Relaxed structures: YOBr on SnS2

In the stack, the two sheets are strained by up to about 3% to share a cell.

The stack (Br24O24S30Sn15Y24), relaxed in r2SCAN+rVV10:
117
Lattice="10.8844 0 0 -5.4422 16.0166 0 0 0 26.0157" pbc="T T F"
S 1.815 1.07 7.004
S 5.441 1.067 7.001
S 9.071 1.068 6.999
S 0 4.271 7.002
S 3.629 4.272 7.003
S 7.256 4.272 7.001
S -1.814 7.475 7.003
S 1.813 7.474 7.002
S 5.444 7.476 7.001
S -3.628 10.68 7.003
S -0.002 10.677 7.001
S 3.63 10.678 7.001
S -1.815 13.882 7.003
S 1.814 13.879 6.998
S 5.443 13.883 7.004
Sn -0.001 0.001 8.467
Sn 3.628 0 8.468
Sn 7.257 -0.001 8.462
Sn 1.815 3.205 8.468
Sn 5.441 3.203 8.466
Sn 9.07 3.203 8.465
Sn -0.001 6.407 8.467
Sn 3.63 6.407 8.467
Sn 7.256 6.405 8.467
Sn -1.813 9.609 8.468
Sn 1.813 9.609 8.463
Sn 5.443 9.609 8.467
Sn -3.629 12.813 8.47
Sn 0.001 12.813 8.464
Sn 3.627 12.812 8.463
S -0.003 2.133 9.934
S 3.632 2.132 9.938
S 7.257 2.141 9.921
S -1.817 5.343 9.931
S 1.814 5.329 9.934
S 5.445 5.342 9.933
S 0.004 8.538 9.931
S 3.624 8.536 9.93
S 7.256 8.548 9.935
S -1.811 11.746 9.936
S 1.817 11.738 9.919
S 5.437 11.746 9.935
S -3.629 14.947 9.94
S 0.008 14.948 9.927
S 3.621 14.949 9.923
Br 1.672 1.505 13.429
Br 7.111 1.497 13.444
Br -1.048 4.17 13.433
Br 4.389 4.172 13.431
Br 1.671 6.849 13.43
Br 7.113 6.839 13.429
Br -1.054 9.516 13.431
Br 4.396 9.518 13.434
Br -3.77 12.183 13.431
Br 1.669 12.188 13.449
Br -1.058 14.85 13.439
Br 4.399 14.85 13.444
Y 4.391 1.504 15.089
Y 9.835 1.504 15.09
Y 1.671 4.173 15.089
Y 7.113 4.175 15.09
Y -1.051 6.844 15.09
Y 4.392 6.844 15.09
Y 1.67 9.513 15.09
Y 7.113 9.514 15.089
Y -1.052 12.183 15.09
Y 4.392 12.183 15.09
Y -3.771 14.852 15.089
Y 1.67 14.852 15.091
O 0.311 0.171 16.226
O 3.031 0.171 16.226
O 5.752 0.17 16.227
O 8.474 0.171 16.227
O 0.311 2.84 16.225
O 3.031 2.84 16.225
O 5.752 2.84 16.225
O 8.474 2.84 16.225
O 0.309 5.51 16.226
O 3.03 5.51 16.226
O 5.751 5.509 16.226
O 8.473 5.509 16.226
O -2.411 8.179 16.225
O 0.31 8.179 16.226
O 3.031 8.179 16.226
O 5.753 8.179 16.225
O -2.411 10.848 16.225
O 0.31 10.848 16.225
O 3.032 10.848 16.225
O 5.753 10.848 16.225
O -2.412 13.517 16.227
O 0.309 13.518 16.227
O 3.031 13.518 16.227
O 5.752 13.517 16.227
Y 1.671 1.505 17.362
Y 7.113 1.505 17.361
Y -1.051 4.174 17.362
Y 4.391 4.174 17.362
Y 1.671 6.844 17.362
Y 7.113 6.844 17.362
Y -1.051 9.514 17.362
Y 4.392 9.514 17.362
Y -3.772 12.183 17.362
Y 1.67 12.183 17.361
Y -1.051 14.852 17.362
Y 4.392 14.852 17.362
Br 4.391 1.506 19.019
Br 9.834 1.506 19.019
Br 1.67 4.174 19.019
Br 7.112 4.174 19.019
Br -1.05 6.843 19.019
Br 4.392 6.843 19.019
Br 1.67 9.514 19.019
Br 7.113 9.513 19.019
Br -1.051 12.182 19.019
Br 4.391 12.182 19.019
Br -3.771 14.851 19.019
Br 1.671 14.851 19.019
